Relaxed structures: Zn0.25Cd0.75S/Ge on Ge0.90625Sn0.09375(110)

Each layer is strained to the substrate's lattice, and an alloy is one quasirandom cell.

Bulk Zn0.25Cd0.75S, strained in its (110) plane (12 Cd, 16 S and 4 Zn atoms), relaxed in r2SCAN+rVV10:
32
Lattice="8.1077 0 0 0 11.466 0 0 0 8.1259" pbc="T T T"
S 6.2 10.175 1.039
Zn 0.026 0.035 1.092
Cd 4.026 0.023 1.091
S 2.028 4.187 1.13
S 6.082 4.216 1.136
Cd 0.018 5.7 1.08
Cd 4.038 5.708 1.073
S 1.909 10.067 1.151
S 0.003 1.533 2.933
S 4.055 1.639 3.038
Zn 2.004 2.83 3.021
Zn 6.106 2.838 3.022
S 0.114 7.271 3.048
S 3.928 7.304 3.033
Zn 2 8.645 3.028
Cd 6.091 8.629 3.027
Cd 4.02 0.04 4.994
Cd 0.029 0.055 5.011
S 2.016 4.151 4.954
S 6.091 4.18 4.951
Cd 0.016 5.692 5.014
Cd 4.036 5.695 5.006
S 2.022 9.96 4.958
S 6.08 10.069 5.081
S 4.051 1.396 7.108
Cd 2.002 2.839 7.122
Cd 6.119 2.835 7.125
S 0.002 7.103 7.11
S 4.053 7.134 7.109
Cd 2.01 8.649 7.144
S 0.018 1.29 7.234
Cd 6.099 8.636 7.151

A superlattice of the two layers (24 Cd, 64 Ge, 32 S and 8 Zn atoms), relaxed in r2SCAN:
128
Lattice="8.1077 0 0 0 11.466 0 0 0 32.1407" pbc="T T T"
Cd 0.018 5.617 0.936
S 6.193 9.97 0.946
Cd 4.009 11.405 0.944
Cd 4.04 5.62 0.952
Zn 0.031 11.405 0.971
S 2.03 3.989 1.062
S 6.083 4.015 1.086
S 1.911 9.86 1.088
S 8.106 1.285 2.939
Cd 6.087 8.354 2.939
Zn 2.008 2.558 2.965
Zn 6.099 2.571 2.978
Zn 2 8.381 2.989
S 4.055 1.383 3.05
S 0.116 7.02 3.063
S 3.923 7.052 3.067
S 2.012 3.903 4.888
S 6.09 3.936 4.892
S 2.017 9.724 4.901
Cd 0.015 5.445 5.024
Cd 4.032 5.44 5.019
S 6.082 9.809 4.998
Cd 4.025 11.249 4.999
Cd 0.02 11.274 5.008
S 4.052 1.143 7.108
Cd 2.006 2.596 7.061
Cd 6.115 2.589 7.065
S 0.002 6.85 7.118
S 4.052 6.887 7.109
Cd 2.008 8.401 7.082
Cd 6.1 8.39 7.083
S 0.018 1.05 7.213
S 6.199 9.916 9.112
S 2.029 3.932 9.207
S 6.079 3.965 9.205
Cd 0.017 5.454 9.226
Cd 4.036 5.463 9.204
S 1.906 9.81 9.221
Zn 0.023 11.248 9.188
Cd 4.025 11.233 9.222
S 8.106 1.273 11.025
Zn 2.005 2.563 11.086
Zn 6.102 2.582 11.082
Zn 1.997 8.401 11.102
Cd 6.091 8.377 11.104
S 4.055 1.371 11.182
S 0.116 7.017 11.207
S 3.925 7.055 11.17
S 2.012 3.884 13.004
S 6.087 3.945 12.977
S 2.023 9.732 13.008
Cd 4.022 5.417 13.127
Cd 0.02 11.27 13.11
Cd 0.022 5.424 13.182
S 6.076 9.821 13.156
Cd 4.023 11.265 13.175
S 4.047 6.906 15.249
S 0.001 1.214 15.277
S 4.051 1.228 15.31
Cd 2.02 2.826 15.327
Cd 6.086 2.836 15.287
S 0.004 6.926 15.275
Cd 6.071 8.527 15.342
Cd 2.032 8.554 15.276
Ge 0 0.112 17.341
Ge 2.026 4.481 17.272
Ge 6.082 4.474 17.257
Ge 4.055 5.858 17.342
Ge 2.029 10.194 17.25
Ge 6.078 10.197 17.276
Ge 4.053 0.117 17.358
Ge 8.106 5.859 17.353
Ge 0.001 1.707 19.231
Ge 4.054 1.71 19.239
Ge 4.056 7.448 19.234
Ge 8.107 7.449 19.239
Ge 2.027 3.12 19.293
Ge 6.082 3.119 19.286
Ge 2.027 8.855 19.288
Ge 6.082 8.859 19.306
Ge 0.001 0.238 21.219
Ge 4.055 0.238 21.218
Ge 0.001 5.969 21.215
Ge 4.055 5.969 21.215
Ge 2.027 4.552 21.277
Ge 6.083 4.551 21.273
Ge 2.028 10.287 21.273
Ge 6.082 10.29 21.283
Ge 0.003 1.684 23.213
Ge 4.054 1.687 23.204
Ge 0.001 7.42 23.203
Ge 4.056 7.421 23.207
Ge 2.028 3.103 23.258
Ge 6.083 3.102 23.257
Ge 2.028 8.839 23.256
Ge 6.083 8.839 23.255
Ge 0.003 0.24 25.204
Ge 4.055 0.239 25.184
Ge 2.029 4.551 25.241
Ge 6.083 4.551 25.244
Ge 0.003 5.967 25.182
Ge 4.056 5.966 25.189
Ge 2.03 10.283 25.248
Ge 6.082 10.286 25.238
Ge 0.005 1.695 27.185
Ge 4.056 1.688 27.158
Ge 2.034 3.111 27.24
Ge 6.08 3.108 27.244
Ge 0.002 7.411 27.158
Ge 4.058 7.398 27.178
Ge 2.033 8.82 27.236
Ge 6.08 8.821 27.213
Ge 4.058 0.242 29.123
Ge 0.001 5.986 29.141
Ge 0.003 0.245 29.154
Ge 2.024 4.573 29.239
Ge 4.06 5.99 29.187
Ge 2.028 10.301 29.215
Ge 6.086 10.302 29.177
Ge 6.092 4.56 29.252
Ge 4.053 1.586 31.141
Ge 2.01 2.937 31.103
Ge 6.111 2.931 31.135
Ge 2.011 8.738 31.137
Ge 6.104 8.751 31.085
Ge 0.016 1.493 31.248
Ge 8.105 7.327 31.169
Ge 4.064 7.366 31.212
